Relaxed structures from a DFT study of these cases:
- bis(cyclopentadienyl)dihydridomolybdenum adsorbed on a full inhibitor layer of acetylacetone (enol) (bound by Hacac + NH2* → C5H7O2* + NH3; 3.4 per nm²) on amorphous Si3N4 with 4.3 NH2 and 4.3 NH per nm²
- the reaction [C5H7O2]* + MoCp2H2 → H* + [C5H7O2]MoH(C5H5)2 (MoCp2H2 = bis(cyclopentadienyl)dihydridomolybdenum) at a full inhibitor layer of acetylacetone (enol) (bound by Hacac + NH2* → C5H7O2* + NH3; 3.4 per nm²) on amorphous Si3N4 with 4.3 NH2 and 4.3 NH per nm²
- the reaction N-H* + MoCp2H2 → N-MoH(C5H5)2* + H2 (MoCp2H2 = bis(cyclopentadienyl)dihydridomolybdenum) at a full inhibitor layer of acetylacetone (enol) (bound by Hacac + NH2* → C5H7O2* + NH3; 3.4 per nm²) on amorphous Si3N4 with 4.3 NH2 and 4.3 NH per nm²
- the reaction N-H* + MoCp2H2 → N-MoH2(C5H5)* + CpH (MoCp2H2 = bis(cyclopentadienyl)dihydridomolybdenum) at a full inhibitor layer of acetylacetone (enol) (bound by Hacac + NH2* → C5H7O2* + NH3; 3.4 per nm²) on amorphous Si3N4 with 4.3 NH2 and 4.3 NH per nm²
- bis(cyclopentadienyl)dihydridomolybdenum adsorbed on a full inhibitor layer of acetylacetone (enol) (bound by Hacac + NH2* → C5H7O2* + NH3; 3.4 per nm²), less one molecule per cell, on amorphous Si3N4 with 4.3 NH2 and 4.3 NH per nm²
- the reaction N-H* + MoCp2H2 → N-MoH2(C5H5)* + CpH (MoCp2H2 = bis(cyclopentadienyl)dihydridomolybdenum) at a full inhibitor layer of acetylacetone (enol) (bound by Hacac + NH2* → C5H7O2* + NH3; 3.4 per nm²), less one molecule per cell, on amorphous Si3N4 with 4.3 NH2 and 4.3 NH per nm²
- the reaction N-H* + MoCp2H2 → N-MoH(C5H5)2* + H2 (MoCp2H2 = bis(cyclopentadienyl)dihydridomolybdenum) at a full inhibitor layer of acetylacetone (enol) (bound by Hacac + NH2* → C5H7O2* + NH3; 3.4 per nm²), less one molecule per cell, on amorphous Si3N4 with 4.3 NH2 and 4.3 NH per nm²
- the reaction [C5H7O2]* + MoCp2H2 → H* + [C5H7O2]MoH(C5H5)2 (MoCp2H2 = bis(cyclopentadienyl)dihydridomolybdenum) at a full inhibitor layer of acetylacetone (enol) (bound by Hacac + NH2* → C5H7O2* + NH3; 3.4 per nm²), less one molecule per cell, on amorphous Si3N4 with 4.3 NH2 and 4.3 NH per nm²

They can include metastable forms and reference structures, such as a clean host or a free molecule. Learned potentials proposed many of the starting structures, and made any amorphous part.

A slab (C30H60MoN42O8Si31), relaxed in r2SCAN+rVV10 with the first 39 atoms held:
172
Lattice="10.7284 0 0 0.5929 10.8538 0 0 0 30" pbc="T T F"
H 2.188 4.547 6
H 5.754 2.33 6.18
H 10.494 4.261 6.169
H 3.997 7.335 6.398
H 6.981 8.052 6.418
H 3.483 2.948 6.589
H 6.258 10.457 6.727
H 5.228 4.859 6.786
Si 1.007 4.577 6.898
H 1.956 8.568 7.009
H 10.335 1.802 7.178
N 3.734 6.919 7.282
Si 5.192 1.868 7.478
N 3.711 2.662 7.536
N 8.811 6.255 7.483
H 2.967 10.382 7.474
N 5.474 0.144 7.553
H 8.732 0.884 7.606
H 11.187 8.916 7.608
N 0.959 6.191 7.706
Si 7.428 7.49 7.714
N 8.138 0.096 7.828
Si 4.791 5.75 7.882
Si 2.231 7.385 7.867
N 10.335 8.554 8.019
N 1.193 3.546 8.275
Si 10.277 6.88 8.401
N 3.258 10.443 8.433
Si 10.619 2.415 8.501
N 6.178 6.616 8.522
Si 6.697 0.455 8.707
N 6.376 2.136 8.839
Si 2.889 3.427 8.774
Si 9.291 9.658 8.783
Si 8.696 4.95 8.914
N 7.897 8.588 8.904
N 9.094 3.269 8.985
N 3.942 4.813 9.137
N 2.371 7.853 9.543
N 0.546 1.133 9.548
Si 2.267 0.798 9.613
Si 3.489 9.264 9.637
Si 7.495 3.025 9.838
N 9.794 5.968 9.786
N 7.275 4.739 9.897
N 3.069 2.274 10.005
N 4.988 8.64 10.02
Si 6.647 8.92 10.044
Si 6.426 6.2 10.216
N 7.116 10.531 10.347
N 9.661 10.514 10.311
Si 3.931 5.099 10.824
N 3.434 10.571 10.805
Si 10.544 0.256 10.887
Si 1.966 7.077 11.109
N 7.049 7.585 11.092
N 5.014 6.292 11.244
N 2.313 5.344 11.322
N 7.774 2.433 11.447
Si 10.026 5.755 11.448
Si 8.444 10.347 11.51
Si 3.667 2.452 11.619
N 4.655 3.795 11.6
Si 4.707 7.955 11.635
N 0.981 9.683 11.628
N 11.107 7.056 11.74
N 10.514 4.109 11.774
N 3.04 7.991 12.144
N 4.757 1.271 12.196
N 10.503 1.362 12.24
Si 9.431 2.763 12.275
Si 1.416 4.228 12.334
Si 4.398 10.703 12.261
Si 10.655 8.57 12.43
N 8.972 8.863 12.363
Si 6.454 1.721 12.53
H 5.097 4.064 12.469
N 8.729 6.032 12.533
Si 7.934 7.517 12.521
N 2.225 2.709 12.596
N 5.294 9.279 12.605
N 7.43 0.392 12.914
Si 2.159 9.354 12.868
Si 1.274 1.371 13.197
H 8.53 5.286 13.197
N 2.954 10.838 13.309
H 5.326 9.086 13.609
O 6.251 2.868 13.726
H 3.656 5.999 13.733
H 7.752 10.654 13.69
N 9.047 3.226 13.864
O 1.171 4.859 13.885
O 7.008 7.591 13.919
N 0.879 8.779 13.883
H 3.756 4.281 14.191
H 9.768 3.698 14.407
H 8.601 2.54 14.456
H 6.217 5.222 14.516
C 3.451 5.277 14.527
H 1.007 8.079 14.602
O 0.722 1.612 14.745
H 9.495 0.058 14.809
C 2.003 5.238 14.849
O 5.553 0.263 14.936
C 6.294 3.15 15.025
H 9.34 8.541 14.957
H 9.313 6.782 15.053
O 4.44 8.134 15.083
H 3.35 1.748 15.236
C 7.404 7.718 15.194
C 6.605 4.579 15.307
H 7.691 4.711 15.342
H 4.031 5.551 15.401
C 8.865 7.694 15.455
C 9.217 0.201 15.854
C 1.378 1.287 15.879
C 5.699 0.893 15.987
H 9.05 1.271 15.997
C 2.68 1.972 16.07
C 6.084 2.281 16.05
H 2.515 3.054 16.082
O 10.054 4.763 16.075
C 1.557 5.559 16.096
C 5.069 7.966 16.127
H 8.895 10.51 16.08
C 6.509 7.846 16.21
H 6.201 4.89 16.268
H 9.082 7.77 16.517
C 10.957 5.385 16.641
C 0.866 0.424 16.785
H 2.306 5.947 16.774
C 10.903 10.594 16.778
H 3.155 1.678 17.003
H 6.169 2.714 17.038
H 6.94 7.854 17.203
H 5.102 10.491 17.219
C 5.431 0.211 17.307
H 3.305 8.213 17.327
C 4.326 7.853 17.441
H 6.833 10.358 17.508
H 1.49 0.194 17.642
H 8.991 3.232 17.556
O 10.687 9.698 17.597
H 4.303 6.8 17.747
C 10.736 5.998 18
H 10.97 7.067 17.98
H 5.37 0.908 18.142
H 4.833 8.393 18.243
H 9.711 5.841 18.324
C 8.438 2.944 18.439
H 8.581 0.701 18.52
H 0.673 5.532 18.733
C 8.211 1.62 18.947
H 1.247 2.587 18.964
H 7.71 4.911 19.198
C 7.733 3.837 19.292
H 0.014 0.256 19.586
C 0.84 2.316 19.926
C 7.385 1.712 20.116
C 0.184 1.084 20.257
C 7.095 3.091 20.313
Mo 9.392 2.707 20.489
H 9.706 4.361 20.498
H 7.008 0.893 20.708
C 0.883 3.099 21.11
H 6.511 3.502 21.12
H 1.298 4.091 21.196
C 10.545 1.125 21.641
H 8.785 3.236 21.968
H 10.074 0.339 22.207
C 0.258 2.377 22.154
H 10.851 2.727 23.164

A slab (C30H60MoN42O8Si31), relaxed in r2SCAN+rVV10 with the first 39 atoms held:
172
Lattice="10.7284 0 0 0.5929 10.8538 0 0 0 30" pbc="T T F"
H 2.188 4.547 6
H 5.754 2.33 6.18
H 10.494 4.261 6.169
H 3.997 7.335 6.398
H 6.981 8.052 6.418
H 3.483 2.948 6.589
H 6.258 10.457 6.727
H 5.228 4.859 6.786
Si 1.007 4.577 6.898
H 1.956 8.568 7.009
H 10.335 1.802 7.178
N 3.734 6.919 7.282
Si 5.192 1.868 7.478
N 3.711 2.662 7.536
N 8.811 6.255 7.483
H 2.967 10.382 7.474
N 5.474 0.144 7.553
H 8.732 0.884 7.606
H 11.187 8.916 7.608
N 0.959 6.191 7.706
Si 7.428 7.49 7.714
N 8.138 0.096 7.828
Si 4.791 5.75 7.882
Si 2.231 7.385 7.867
N 10.335 8.554 8.019
N 1.193 3.546 8.275
Si 10.277 6.88 8.401
N 3.258 10.443 8.433
Si 10.619 2.415 8.501
N 6.178 6.616 8.522
Si 6.697 0.455 8.707
N 6.376 2.136 8.839
Si 2.889 3.427 8.774
Si 9.291 9.658 8.783
Si 8.696 4.95 8.914
N 7.897 8.588 8.904
N 9.094 3.269 8.985
N 3.942 4.813 9.137
N 2.371 7.853 9.543
N 0.546 1.134 9.549
Si 2.267 0.798 9.612
Si 3.489 9.264 9.636
Si 7.495 3.026 9.838
N 9.793 5.968 9.787
N 7.275 4.739 9.897
N 3.071 2.273 10.004
N 4.988 8.639 10.019
Si 6.647 8.919 10.044
Si 6.426 6.2 10.215
N 7.116 10.531 10.347
N 9.661 10.515 10.311
Si 3.93 5.1 10.824
N 3.434 10.571 10.803
Si 10.545 0.254 10.888
Si 1.965 7.077 11.11
N 7.051 7.584 11.09
N 5.014 6.293 11.245
N 2.313 5.345 11.324
N 7.774 2.433 11.448
Si 10.024 5.755 11.45
Si 8.444 10.347 11.511
Si 3.667 2.454 11.618
N 4.656 3.796 11.601
Si 4.706 7.956 11.635
N 0.981 9.68 11.627
N 11.106 7.056 11.741
N 10.511 4.108 11.776
N 3.04 7.991 12.145
N 4.757 1.272 12.196
N 10.507 1.36 12.243
Si 9.433 2.76 12.277
Si 1.414 4.229 12.337
Si 4.398 10.703 12.257
Si 10.654 8.571 12.431
N 8.971 8.864 12.364
Si 6.455 1.722 12.528
H 5.088 4.067 12.474
N 8.728 6.034 12.537
Si 7.932 7.519 12.52
N 2.226 2.711 12.592
N 5.296 9.281 12.601
N 7.429 0.393 12.915
Si 2.158 9.354 12.869
Si 1.279 1.374 13.199
H 8.531 5.291 13.203
N 2.956 10.837 13.305
H 5.322 9.087 13.605
O 6.233 2.858 13.733
H 7.747 10.656 13.691
H 3.645 5.997 13.786
N 9.044 3.204 13.868
O 1.159 4.856 13.886
O 6.996 7.592 13.913
N 0.877 8.783 13.883
H 3.735 4.271 14.211
H 9.751 3.695 14.413
H 8.623 2.5 14.457
H 6.205 5.215 14.487
C 3.429 5.26 14.564
H 1 8.093 14.612
H 9.513 0.07 14.831
O 0.762 1.627 14.755
C 1.977 5.222 14.868
O 5.587 0.266 14.983
C 6.333 3.153 15.023
H 9.297 8.598 14.951
H 9.31 6.841 15.055
O 4.416 8.129 15.054
H 3.402 1.807 15.181
C 7.381 7.735 15.188
C 6.612 4.593 15.284
H 7.695 4.748 15.314
H 4.002 5.515 15.449
C 8.84 7.743 15.454
C 9.302 0.211 15.893
C 1.458 1.256 15.856
C 5.789 0.9 16.022
C 2.75 1.961 16.044
O 9.996 4.781 16.04
H 9.202 1.286 16.057
C 6.191 2.283 16.063
H 2.555 3.034 16.133
C 1.51 5.543 16.107
C 5.038 7.976 16.105
H 6.205 4.909 16.242
C 6.477 7.858 16.198
H 8.969 10.555 16.156
H 9.061 7.83 16.515
C 10.894 5.396 16.62
C 0.986 0.342 16.729
C 11.018 10.526 16.738
H 2.247 5.924 16.801
H 3.26 1.623 16.943
H 6.314 2.724 17.045
H 6.902 7.879 17.194
H 3.262 8.242 17.284
H 5.214 10.536 17.315
C 5.565 0.226 17.358
C 4.282 7.881 17.414
H 1.64 0.071 17.549
O 10.826 9.571 17.494
H 6.947 10.341 17.519
H 4.252 6.833 17.733
H 8.948 3.483 17.768
C 10.64 6.018 17.969
H 11.071 7.02 18.035
H 9.567 6.062 18.15
H 5.565 0.923 18.195
H 4.782 8.43 18.214
H 8.413 0.887 18.301
C 8.641 3.074 18.72
H 0.365 5.391 18.743
H 0.228 2.73 18.873
C 8.381 1.703 19.003
H 2.279 1.581 19.424
H 1.08 10.42 19.527
C 8.463 3.815 19.915
H 8.615 4.876 20.024
C 1.596 1.381 20.235
C 0.643 0.328 20.277
Mo 10.167 2.269 20.289
C 8.031 1.614 20.39
H 10.716 3.822 20.64
H 7.745 0.714 20.908
C 8.09 2.927 20.961
C 1.473 2.157 21.413
C 10.661 0.462 21.514
H 2.052 3.034 21.65
H 10.485 10.648 21.867
H 7.848 3.205 21.973
C 0.44 1.6 22.219
H 0.143 1.943 23.196

A slab (C30H60MoN42O8Si31), relaxed in r2SCAN+rVV10 with the first 39 atoms held:
172
Lattice="10.7284 0 0 0.5929 10.8538 0 0 0 30" pbc="T T F"
H 2.188 4.547 6
H 5.754 2.33 6.18
H 10.494 4.261 6.169
H 3.997 7.335 6.398
H 6.981 8.052 6.418
H 3.483 2.948 6.589
H 6.258 10.457 6.727
H 5.228 4.859 6.786
Si 1.007 4.577 6.898
H 1.956 8.568 7.009
H 10.335 1.802 7.178
N 3.734 6.919 7.282
Si 5.192 1.868 7.478
N 3.711 2.662 7.536
N 8.811 6.255 7.483
H 2.967 10.382 7.474
N 5.474 0.144 7.553
H 8.732 0.884 7.606
H 11.187 8.916 7.608
N 0.959 6.191 7.706
Si 7.428 7.49 7.714
N 8.138 0.096 7.828
Si 4.791 5.75 7.882
Si 2.231 7.385 7.867
N 10.335 8.554 8.019
N 1.193 3.546 8.275
Si 10.277 6.88 8.401
N 3.258 10.443 8.433
Si 10.619 2.415 8.501
N 6.178 6.616 8.522
Si 6.697 0.455 8.707
N 6.376 2.136 8.839
Si 2.889 3.427 8.774
Si 9.291 9.658 8.783
Si 8.696 4.95 8.914
N 7.897 8.588 8.904
N 9.094 3.269 8.985
N 3.942 4.813 9.137
N 2.371 7.853 9.543
N 0.546 1.133 9.549
Si 2.267 0.798 9.612
Si 3.489 9.264 9.637
Si 7.495 3.026 9.838
N 9.793 5.968 9.786
N 7.276 4.739 9.897
N 3.071 2.273 10.003
N 4.988 8.639 10.019
Si 6.647 8.92 10.044
Si 6.426 6.2 10.216
N 7.116 10.531 10.347
N 9.661 10.514 10.312
Si 3.931 5.1 10.824
N 3.434 10.571 10.804
Si 10.545 0.255 10.888
Si 1.966 7.077 11.11
N 7.051 7.585 11.091
N 5.014 6.293 11.245
N 2.314 5.344 11.323
N 7.775 2.434 11.449
Si 10.026 5.755 11.449
Si 8.444 10.347 11.512
Si 3.669 2.453 11.617
N 4.657 3.795 11.599
Si 4.707 7.955 11.635
N 0.981 9.681 11.629
N 11.107 7.056 11.741
N 10.513 4.109 11.776
N 3.04 7.991 12.144
N 4.757 1.272 12.197
N 10.506 1.36 12.242
Si 9.433 2.762 12.278
Si 1.416 4.228 12.335
Si 4.399 10.703 12.258
Si 10.655 8.57 12.432
N 8.971 8.863 12.366
Si 6.456 1.723 12.531
H 5.095 4.064 12.47
N 8.728 6.032 12.535
Si 7.932 7.518 12.522
N 2.227 2.71 12.592
N 5.296 9.281 12.602
N 7.43 0.393 12.915
Si 2.159 9.353 12.869
Si 1.279 1.373 13.196
H 8.53 5.289 13.2
N 2.956 10.837 13.306
H 5.326 9.087 13.607
O 6.239 2.863 13.731
H 7.75 10.657 13.693
H 3.656 5.994 13.755
N 9.048 3.212 13.868
O 1.171 4.856 13.886
O 7 7.59 13.916
N 0.879 8.779 13.884
H 3.756 4.271 14.189
H 9.762 3.694 14.412
H 8.617 2.515 14.459
H 6.23 5.216 14.509
C 3.45 5.261 14.539
H 1.006 8.082 14.606
H 9.514 0.077 14.818
O 0.751 1.623 14.751
C 2.002 5.219 14.858
O 5.578 0.258 14.968
C 6.326 3.147 15.027
H 9.322 8.545 14.965
H 9.298 6.786 15.068
O 4.42 8.136 15.063
H 3.394 1.746 15.189
C 7.385 7.718 15.194
C 6.621 4.581 15.303
H 7.705 4.723 15.347
H 4.031 5.522 15.417
C 8.845 7.698 15.464
C 9.267 0.198 15.874
C 1.433 1.263 15.861
C 5.774 0.887 16.011
H 9.116 1.266 16.046
C 2.741 1.942 16.044
C 6.165 2.274 16.059
H 2.577 3.022 16.097
O 10.041 4.754 16.07
C 1.552 5.529 16.105
C 5.043 7.968 16.111
H 8.946 10.509 16.111
C 6.483 7.845 16.203
H 6.209 4.891 16.262
H 9.058 7.779 16.527
C 10.944 5.372 16.639
C 0.941 0.374 16.751
H 2.298 5.91 16.79
C 10.972 10.556 16.756
H 3.235 1.615 16.956
H 6.286 2.707 17.043
H 6.906 7.854 17.199
C 5.559 0.21 17.344
H 3.264 8.193 17.294
H 5.233 10.481 17.295
C 4.293 7.858 17.421
H 6.973 10.364 17.522
H 1.585 0.115 17.583
H 9.003 3.192 17.627
O 10.768 9.638 17.555
H 4.293 6.812 17.747
C 10.714 6 17.989
H 10.965 7.065 17.964
H 5.524 0.911 18.177
H 4.781 8.424 18.217
H 9.68 5.864 18.295
C 8.518 2.884 18.542
H 8.702 0.644 18.58
H 0.629 5.528 18.736
H 1.358 2.537 18.805
C 8.348 1.55 19.045
H 7.816 4.828 19.383
H 0.193 0.197 19.525
C 7.862 3.753 19.459
C 1.025 2.266 19.795
C 0.407 1.029 20.178
C 7.603 1.612 20.269
Mo 9.62 2.639 20.515
C 7.308 2.982 20.509
H 9.921 4.294 20.491
H 7.287 0.778 20.875
C 1.147 3.055 20.97
H 1.56 4.049 21.022
H 6.774 3.371 21.36
C 0.142 1.073 21.585
H 9.118 3.173 22.031
C 0.608 2.331 22.06
H 10.449 0.283 22.186
H 0.545 2.682 23.077

A slab (C20H48N42O8Si31), relaxed in r2SCAN+rVV10 with the first 39 atoms held:
149
Lattice="10.7284 0 0 0.5929 10.8538 0 0 0 27.5" pbc="T T F"
H 2.188 4.547 6
H 5.754 2.33 6.18
H 10.494 4.261 6.169
H 3.997 7.335 6.398
H 6.981 8.052 6.417
H 3.483 2.948 6.589
H 6.258 10.457 6.727
H 5.228 4.859 6.786
Si 1.007 4.577 6.898
H 1.956 8.568 7.009
H 10.335 1.802 7.178
N 3.734 6.919 7.282
Si 5.192 1.868 7.478
N 3.711 2.662 7.536
N 8.811 6.255 7.483
H 2.967 10.382 7.474
N 5.474 0.144 7.553
H 8.732 0.884 7.605
H 11.187 8.916 7.608
N 0.959 6.191 7.706
Si 7.428 7.49 7.714
N 8.138 0.096 7.828
Si 4.791 5.75 7.882
Si 2.231 7.385 7.867
N 10.335 8.554 8.019
N 1.193 3.546 8.275
Si 10.277 6.88 8.401
N 3.258 10.443 8.433
Si 10.619 2.415 8.501
N 6.178 6.616 8.522
Si 6.697 0.455 8.707
N 6.376 2.136 8.839
Si 2.889 3.427 8.774
Si 9.291 9.658 8.783
Si 8.696 4.95 8.914
N 7.897 8.588 8.904
N 9.094 3.269 8.985
N 3.942 4.813 9.137
N 2.371 7.853 9.543
N 0.546 1.133 9.55
Si 2.266 0.798 9.612
Si 3.489 9.264 9.635
Si 7.496 3.025 9.837
N 9.793 5.968 9.787
N 7.275 4.738 9.896
N 3.069 2.273 10.004
N 4.987 8.638 10.017
Si 6.647 8.919 10.044
Si 6.427 6.2 10.216
N 7.116 10.53 10.348
N 9.661 10.514 10.312
Si 3.93 5.1 10.824
N 3.432 10.57 10.802
Si 10.546 0.252 10.89
Si 1.963 7.078 11.111
N 7.054 7.584 11.088
N 5.015 6.293 11.245
N 2.312 5.344 11.323
N 7.775 2.434 11.447
Si 10.023 5.754 11.45
Si 8.444 10.346 11.512
Si 3.667 2.453 11.618
N 4.656 3.796 11.599
Si 4.704 7.956 11.632
N 0.982 9.677 11.626
N 11.105 7.055 11.745
N 10.509 4.108 11.778
N 3.039 7.991 12.143
N 4.758 1.271 12.195
N 10.51 1.357 12.245
Si 9.435 2.757 12.281
Si 1.413 4.228 12.336
Si 4.399 10.702 12.254
Si 10.654 8.571 12.434
N 8.97 8.863 12.368
Si 6.456 1.723 12.526
H 5.089 4.065 12.471
N 8.723 6.031 12.536
Si 7.929 7.518 12.521
N 2.227 2.712 12.593
N 5.297 9.281 12.597
N 7.431 0.394 12.915
Si 2.159 9.354 12.87
Si 1.282 1.372 13.202
H 8.535 5.296 13.211
N 2.96 10.836 13.304
H 5.319 9.083 13.6
O 6.224 2.858 13.731
H 7.755 10.659 13.694
H 3.635 6.017 13.777
N 9.051 3.188 13.876
O 1.157 4.856 13.886
O 6.988 7.593 13.908
N 0.877 8.789 13.884
H 3.743 4.289 14.196
H 9.748 3.697 14.417
H 6.234 5.216 14.45
H 8.657 2.47 14.468
C 3.428 5.275 14.553
H 0.995 8.115 14.63
O 0.773 1.619 14.762
H 9.502 0.111 14.877
C 1.978 5.224 14.864
O 5.615 0.276 15.007
C 6.363 3.161 15.013
O 4.397 8.148 15.031
H 9.298 8.558 14.986
H 9.276 6.799 15.064
H 3.435 1.736 15.168
C 7.361 7.725 15.189
C 6.625 4.606 15.264
H 7.705 4.77 15.329
H 4.003 5.531 15.436
C 8.818 7.704 15.47
C 1.479 1.26 15.863
C 9.315 0.179 15.95
C 5.863 0.909 16.036
C 2.786 1.948 16.023
C 6.263 2.293 16.059
H 2.621 3.028 16.063
O 9.995 4.78 16.056
C 1.518 5.528 16.109
C 5.011 7.996 16.087
H 9.179 1.238 16.187
H 6.187 4.929 16.207
C 6.448 7.861 16.189
H 9.01 10.473 16.204
H 9.027 7.77 16.534
C 10.91 5.363 16.64
C 1.013 0.355 16.749
C 11.073 10.478 16.727
H 2.261 5.905 16.8
H 3.288 1.634 16.936
H 6.417 2.741 17.032
H 6.862 7.874 17.19
H 3.229 8.286 17.254
C 5.696 0.238 17.381
C 4.246 7.919 17.39
O 10.949 9.456 17.399
H 5.357 10.528 17.372
H 7.1 10.374 17.525
H 1.668 0.095 17.572
H 4.208 6.873 17.717
C 10.691 5.95 18.013
H 10.89 7.027 17.996
H 5.702 0.941 18.213
H 4.747 8.468 18.19
H 9.67 5.765 18.34
H 0.661 5.508 18.728

A slab (C25H55MoN43O6Si31), relaxed in r2SCAN+rVV10 with the first 39 atoms held:
161
Lattice="10.7284 0 0 0.5929 10.8538 0 0 0 30" pbc="T T F"
H 2.188 4.547 6
H 5.754 2.33 6.18
H 10.494 4.261 6.169
H 3.997 7.335 6.398
H 6.981 8.052 6.418
H 3.483 2.948 6.589
H 6.258 10.457 6.727
H 5.228 4.859 6.786
Si 1.007 4.577 6.898
H 1.956 8.568 7.009
H 10.335 1.802 7.178
N 3.734 6.919 7.282
Si 5.192 1.868 7.478
N 3.711 2.662 7.536
N 8.811 6.255 7.483
H 2.967 10.382 7.474
N 5.474 0.144 7.553
H 8.732 0.884 7.606
H 11.187 8.916 7.608
N 0.959 6.191 7.706
Si 7.428 7.49 7.714
N 8.138 0.096 7.828
Si 4.791 5.75 7.882
Si 2.231 7.385 7.867
N 10.335 8.554 8.019
N 1.193 3.546 8.275
Si 10.277 6.88 8.401
N 3.258 10.443 8.433
Si 10.619 2.415 8.501
N 6.178 6.616 8.522
Si 6.697 0.455 8.707
N 6.376 2.136 8.839
Si 2.889 3.427 8.774
Si 9.291 9.658 8.783
Si 8.696 4.95 8.914
N 7.897 8.588 8.904
N 9.094 3.269 8.985
N 3.942 4.813 9.137
N 2.371 7.853 9.543
N 0.549 1.137 9.546
Si 2.267 0.796 9.614
Si 3.49 9.26 9.631
Si 7.498 3.025 9.843
N 9.781 5.977 9.79
N 7.275 4.739 9.894
N 3.066 2.271 10.011
N 4.986 8.624 10.002
Si 6.642 8.924 10.037
Si 6.426 6.197 10.217
N 7.106 10.535 10.337
N 9.651 10.541 10.297
Si 3.936 5.087 10.829
N 3.432 10.561 10.806
Si 10.534 0.268 10.877
Si 1.973 7.072 11.103
N 7.032 7.594 11.106
N 5.017 6.282 11.25
N 2.316 5.342 11.313
Si 10.02 5.765 11.448
N 7.79 2.45 11.456
Si 8.437 10.361 11.499
Si 3.659 2.448 11.633
N 4.641 3.786 11.609
Si 4.726 7.947 11.624
N 0.981 9.688 11.595
N 0.389 7.055 11.737
N 10.503 4.123 11.793
N 3.051 7.996 12.136
N 4.737 1.266 12.243
N 10.492 1.364 12.239
Si 9.426 2.772 12.289
Si 1.417 4.238 12.331
N 8.988 8.876 12.309
Si 4.38 10.708 12.263
Si 10.656 8.578 12.402
H 5.134 3.979 12.48
N 8.706 6.033 12.534
Si 7.96 7.542 12.514
Si 6.461 1.755 12.557
N 2.21 2.714 12.608
N 5.259 9.281 12.598
Si 2.149 9.362 12.835
N 7.389 0.37 12.897
Si 1.257 1.375 13.196
N 2.935 10.84 13.311
H 8.907 5.629 13.445
H 5.836 9.291 13.43
H 7.791 10.649 13.712
N 6.208 2.866 13.832
H 3.664 6.103 13.808
N 9.062 3.129 13.928
O 1.189 4.917 13.852
N 0.878 8.783 13.854
O 7.186 7.842 13.958
H 6.334 5.345 14.073
H 7.069 3.249 14.216
H 9.649 3.827 14.376
H 3.757 4.438 14.388
H 9.005 2.318 14.529
H 5.583 2.551 14.562
C 3.398 5.44 14.639
H 0.988 8.063 14.557
O 0.676 1.595 14.737
C 1.923 5.446 14.815
H 10.276 10.672 14.842
C 6.643 5.771 15.03
C 6.574 7.246 14.978
H 7.679 5.466 15.21
O 6.348 10.218 15.2
H 3.307 1.768 15.342
O 9.783 5.683 15.34
H 3.896 5.793 15.537
H 6.031 5.362 15.829
C 9.825 10.776 15.826
H 8.729 0.891 15.864
C 1.288 1.405 15.919
C 1.329 5.986 15.918
C 5.926 7.988 15.921
H 2.441 3.185 15.955
C 5.8 9.428 15.98
H 9.078 9.997 15.98
C 2.587 2.111 16.094
C 10.629 6.1 16.138
H 6.702 1.527 16.579
H 1.984 6.393 16.679
H 5.448 7.426 16.713
H 3.866 9.975 16.655
C 0.742 0.659 16.906
C 10.848 10.704 16.924
H 2.992 1.931 17.086
C 4.889 9.966 17.053
C 6.837 2.427 17.162
H 4.574 0.137 17.293
H 9.081 2.663 17.29
C 10.204 6.793 17.4
H 10.583 7.819 17.433
C 8.091 3.023 17.529
H 4.72 3.119 17.528
H 9.118 6.819 17.464
C 5.779 3.252 17.673
H 1.308 0.594 17.828
O 10.662 9.963 17.889
H 4.89 9.351 17.953
C 7.8 4.204 18.256
H 10.62 6.282 18.274
H 7.505 10.458 18.292
C 6.396 4.344 18.354
H 8.527 4.864 18.696
H 5.879 5.134 18.874
C 6.903 0.106 19.248
Mo 6.941 2.341 19.392
H 9.089 0.242 19.718
H 4.712 0.346 19.731
C 5.745 0.5 19.997
C 8.07 0.453 20
H 5.939 3.25 20.39
H 8.014 3.192 20.367
C 7.625 1.047 21.21
C 6.21 1.077 21.21
H 8.258 1.428 21.994
H 5.588 1.482 21.99
